Relaxed surfaces of LaCuSn2Rh (P4/nmm)

Miller indices refer to the conventional cell with roughly a = 4.5 Å, c = 10.5 Å. A slab's termination, or an adsorbate's site, needn't be the most stable one. Unless it was free, the lattice is the bulk crystal's, which may come from another functional.

A (101) slab (4 Cu, 4 La, 4 Rh and 8 Sn atoms), relaxed in RPBE with the first 10 atoms held:
20
Lattice="4.6101 0 0 0 11.6869 0 0 0 24.165" pbc="T T F"
Rh 3.458 2.315 10.484
Sn 1.153 8.144 10.478
Sn 1.153 3.57 11.023
Cu 3.458 9.414 11.023
La 1.153 0.133 12.056
La 3.458 6.098 12.109
Sn 3.458 2.661 13.142
Cu 1.153 8.505 13.142
Rh 1.153 3.917 13.681
Sn 3.458 9.774 13.687
La 1.153 2.056 8.262
Sn 3.458 4.581 8.725
Cu 1.153 10.452 9.296
Sn 3.458 11.594 9.309
Rh 1.153 5.697 9.502
Rh 3.458 0.534 14.663
Sn 1.153 6.324 14.856
Cu 3.458 7.466 14.869
Sn 1.153 1.651 15.44
La 3.458 4.176 15.903

A (101) slab (4 Cu, 4 La, 4 Rh and 8 Sn atoms), relaxed in RPBE with the first 11 atoms held:
20
Lattice="4.6101 0 0 0 11.6869 0 0 0 24.165" pbc="T T F"
La 1.153 2.056 7.012
Sn 3.458 4.581 7.475
Cu 1.153 10.452 8.046
Sn 3.458 11.594 8.059
Rh 1.153 5.697 8.252
Rh 3.458 2.315 9.234
Sn 1.153 8.144 9.228
Sn 1.153 3.57 9.773
Cu 3.458 9.414 9.773
La 1.153 0.133 10.806
La 3.458 6.098 10.859
Sn 3.458 2.503 11.836
Cu 1.153 8.299 12.044
Sn 3.458 9.683 12.389
Rh 1.153 3.761 12.527
Rh 3.458 0.404 13.41
Cu 3.458 7.373 13.613
Sn 1.153 6.184 13.682
Sn 1.153 1.487 14.204
La 3.458 4.01 14.637

A (101) slab with H added as an adsorbate (8 Cu, 1 H, 8 La, 8 Rh and 16 Sn atoms), relaxed in RPBE with the first 22 atoms held:
41
Lattice="9.2202 0 0 0 11.6869 0 0 0 24.165" pbc="T T F"
La 1.153 2.056 7.012
La 5.763 2.056 7.012
Sn 3.458 4.581 7.475
Sn 8.068 4.581 7.475
Cu 1.153 10.452 8.046
Cu 5.763 10.452 8.046
Sn 3.458 11.594 8.059
Sn 8.068 11.594 8.059
Rh 1.153 5.697 8.252
Rh 5.763 5.697 8.252
Rh 3.458 2.315 9.234
Rh 8.068 2.315 9.234
Sn 1.153 8.144 9.228
Sn 5.763 8.144 9.228
Sn 1.153 3.57 9.773
Sn 5.763 3.57 9.773
Cu 3.458 9.414 9.773
Cu 8.068 9.414 9.773
La 1.153 0.133 10.806
La 5.763 0.133 10.806
La 3.458 6.098 10.859
La 8.068 6.098 10.859
Sn 3.459 2.542 11.868
Sn 8.066 2.542 11.868
Cu 1.153 8.369 11.927
Cu 5.763 8.221 12.239
Sn 3.471 9.665 12.394
Sn 8.054 9.665 12.394
Rh 1.153 3.77 12.505
Rh 5.763 3.784 12.453
Rh 3.544 0.407 13.391
Rh 7.982 0.407 13.391
Sn 1.153 6.275 13.531
Cu 3.54 7.336 13.614
Cu 7.986 7.336 13.614
Sn 5.763 6.017 13.845
Sn 1.153 1.373 14.123
Sn 5.763 1.637 14.227
La 3.142 3.997 14.824
La 8.384 3.997 14.824
H 1.153 4.044 16.053

A (101) slab with H added as an adsorbate (8 Cu, 1 H, 8 La, 8 Rh and 16 Sn atoms), relaxed in RPBE with the first 22 atoms held:
41
Lattice="9.2202 0 0 0 11.6869 0 0 0 24.165" pbc="T T F"
La 1.153 2.056 7.012
La 5.763 2.056 7.012
Sn 3.458 4.581 7.475
Sn 8.068 4.581 7.475
Cu 1.153 10.452 8.046
Cu 5.763 10.452 8.046
Sn 3.458 11.594 8.059
Sn 8.068 11.594 8.059
Rh 1.153 5.697 8.252
Rh 5.763 5.697 8.252
Rh 3.458 2.315 9.234
Rh 8.068 2.315 9.234
Sn 1.153 8.144 9.228
Sn 5.763 8.144 9.228
Sn 1.153 3.57 9.773
Sn 5.763 3.57 9.773
Cu 3.458 9.414 9.773
Cu 8.068 9.414 9.773
La 1.153 0.133 10.806
La 5.763 0.133 10.806
La 3.458 6.098 10.859
La 8.068 6.098 10.859
Sn 3.454 2.507 11.835
Sn 8.071 2.507 11.835
Cu 1.153 8.348 11.981
Cu 5.763 8.319 12.058
Sn 3.448 9.711 12.389
Sn 8.077 9.711 12.389
Rh 1.153 3.76 12.53
Rh 5.763 3.77 12.515
Rh 3.531 0.434 13.418
Rh 7.994 0.434 13.418
Sn 1.153 6.251 13.599
Cu 3.48 7.395 13.612
Cu 8.045 7.395 13.612
Sn 5.763 6.178 13.683
H 1.153 3.383 14.227
Sn 1.153 1.156 14.317
Sn 5.763 1.568 14.312
La 3.458 3.996 14.648
La 8.068 3.996 14.648

A (101) slab with H added as an adsorbate (8 Cu, 1 H, 8 La, 8 Rh and 16 Sn atoms), relaxed in RPBE with the first 22 atoms held:
41
Lattice="9.2202 0 0 0 11.6869 0 0 0 24.165" pbc="T T F"
La 1.153 2.056 7.012
La 5.763 2.056 7.012
Sn 3.458 4.581 7.475
Sn 8.068 4.581 7.475
Cu 1.153 10.452 8.046
Cu 5.763 10.452 8.046
Sn 3.458 11.594 8.059
Sn 8.068 11.594 8.059
Rh 1.153 5.697 8.252
Rh 5.763 5.697 8.252
Rh 3.458 2.315 9.234
Rh 8.068 2.315 9.234
Sn 1.153 8.144 9.228
Sn 5.763 8.144 9.228
Sn 1.153 3.57 9.773
Sn 5.763 3.57 9.773
Cu 3.458 9.414 9.773
Cu 8.068 9.414 9.773
La 1.153 0.133 10.806
La 5.763 0.133 10.806
La 3.458 6.098 10.859
La 8.068 6.098 10.859
Sn 3.458 2.476 11.842
Sn 8.068 2.488 11.837
Cu 1.242 8.334 12.024
Cu 5.673 8.334 12.024
Sn 8.068 9.582 12.368
Sn 3.458 9.844 12.426
Rh 1.159 3.751 12.52
Rh 5.756 3.751 12.52
Rh 8.068 0.307 13.348
Rh 3.458 0.543 13.642
Sn 1.19 6.193 13.646
Sn 5.725 6.193 13.646
Cu 3.458 7.481 13.556
Cu 8.068 7.306 13.673
Sn 1.029 1.524 14.205
Sn 5.886 1.524 14.205
La 3.458 3.962 14.649
La 8.068 4.073 14.637
H 3.458 1.378 15.071

A (101) slab (8 Cu, 8 La, 8 Rh and 16 Sn atoms), relaxed in RPBE with the first 22 atoms held:
40
Lattice="9.2202 0 0 0 11.6869 0 0 0 24.165" pbc="T T F"
La 1.153 2.056 7.012
La 5.763 2.056 7.012
Sn 3.458 4.581 7.475
Sn 8.068 4.581 7.475
Cu 1.153 10.452 8.046
Cu 5.763 10.452 8.046
Sn 3.458 11.594 8.059
Sn 8.068 11.594 8.059
Rh 1.153 5.697 8.252
Rh 5.763 5.697 8.252
Rh 3.458 2.315 9.234
Rh 8.068 2.315 9.234
Sn 1.153 8.144 9.228
Sn 5.763 8.144 9.228
Sn 1.153 3.57 9.773
Sn 5.763 3.57 9.773
Cu 3.458 9.414 9.773
Cu 8.068 9.414 9.773
La 1.153 0.133 10.806
La 5.763 0.133 10.806
La 3.458 6.098 10.859
La 8.068 6.098 10.859
Sn 3.46 2.483 11.839
Sn 8.065 2.483 11.839
Cu 1.153 8.3 12.024
Cu 5.763 8.302 12.044
Sn 3.455 9.683 12.385
Sn 8.071 9.683 12.385
Rh 1.153 3.753 12.525
Rh 5.763 3.761 12.525
Rh 3.462 0.396 13.421
Rh 8.064 0.396 13.421
Cu 3.458 7.367 13.611
Cu 8.067 7.367 13.611
Sn 1.153 6.184 13.65
Sn 5.763 6.182 13.673
Sn 1.153 1.489 14.217
Sn 5.763 1.497 14.213
La 3.456 4.004 14.633
La 8.069 4.004 14.633
